Relaxed structures: Pt4GaSi

One point defect at a time was put into Pt4GaSi: Si vacancy; Si-on-Pt antisite. The perfect cell has 24 atoms. Its lattice was held, and the atoms relaxed.

A neutral Si vacancy in Pt4GaSi (P4/mmm), 24-atom cell, relaxed in r2SCAN:
{"group": "I4/mmm", "cell": {"a": 8.106, "c": 11.564}, "sites": [["Ga", "8f", 0.25, 0.25, 0.25], ["Pt", "16n", 0, 0.2455, 0.3817], ["Pt", "16n", 0, 0.25, 0.1207], ["Si", "2a", 0, 0, 0], ["Si", "4c", 0, 0.5, 0]]}

A neutral Si vacancy in Pt4GaSi (P4/mmm), 24-atom cell, relaxed in PBEsol:
{"group": "I4/mmm", "cell": {"a": 8.076, "c": 11.524}, "sites": [["Ga", "8f", 0.25, 0.25, 0.25], ["Pt", "16n", 0, 0.2446, 0.3819], ["Pt", "16n", 0, 0.2502, 0.1208], ["Si", "2a", 0, 0, 0], ["Si", "4c", 0, 0.5, 0]]}

A neutral Si-on-Pt antisite in Pt4GaSi (P4/mmm), 24-atom cell, relaxed in r2SCAN:
24
Lattice="0 8.1064 0 -8.1064 0 0 4.0532 4.0532 5.7821" pbc="T T T"
Pt -4.053 6.08 1.437
Pt -4.053 2.027 1.481
Pt -6.12 3.99 1.498
Pt -1.986 3.99 1.498
Pt 0 6.08 1.471
Pt -6.12 8.17 1.498
Pt -1.986 8.17 1.498
Si 0 2.027 1.652
Si -6.082 6.08 2.842
Si -2.024 6.08 2.842
Si -5.973 10.133 2.964
Si -2.134 10.133 2.964
Pt -4.053 6.08 4.221
Pt 0 10.133 4.177
Pt -2.027 4.077 4.291
Pt 2.027 4.077 4.291
Pt 0 6.08 4.277
Pt -2.027 8.082 4.291
Pt 2.027 8.082 4.291
Pt -4.053 10.133 4.367
Ga -4.053 4.116 5.774
Ga -4.053 8.043 5.774
Ga 0 8.118 5.777
Ga 0 12.148 5.777

A neutral Si-on-Pt antisite in Pt4GaSi (P4/mmm), 24-atom cell, relaxed in PBEsol:
24
Lattice="0 8.0764 0 -8.0764 0 0 4.0382 4.0382 5.7621" pbc="T T T"
Pt -4.038 6.057 1.439
Pt -4.038 2.019 1.47
Pt -6.095 3.977 1.491
Pt -1.982 3.977 1.491
Pt 0 6.057 1.465
Pt -6.095 8.137 1.491
Pt -1.982 8.137 1.491
Si 0 2.019 1.631
Si -6.059 6.057 2.834
Si -2.017 6.057 2.834
Si -5.95 10.095 2.953
Si -2.127 10.095 2.953
Pt -4.038 6.057 4.214
Pt 0 10.095 4.165
Pt -2.019 4.062 4.277
Pt 2.019 4.062 4.277
Pt 0 6.057 4.264
Pt -2.019 8.053 4.277
Pt 2.019 8.053 4.277
Pt -4.038 10.095 4.353
Ga -4.038 4.096 5.754
Ga -4.038 8.018 5.754
Ga 0 8.092 5.756
Ga 0 12.099 5.756
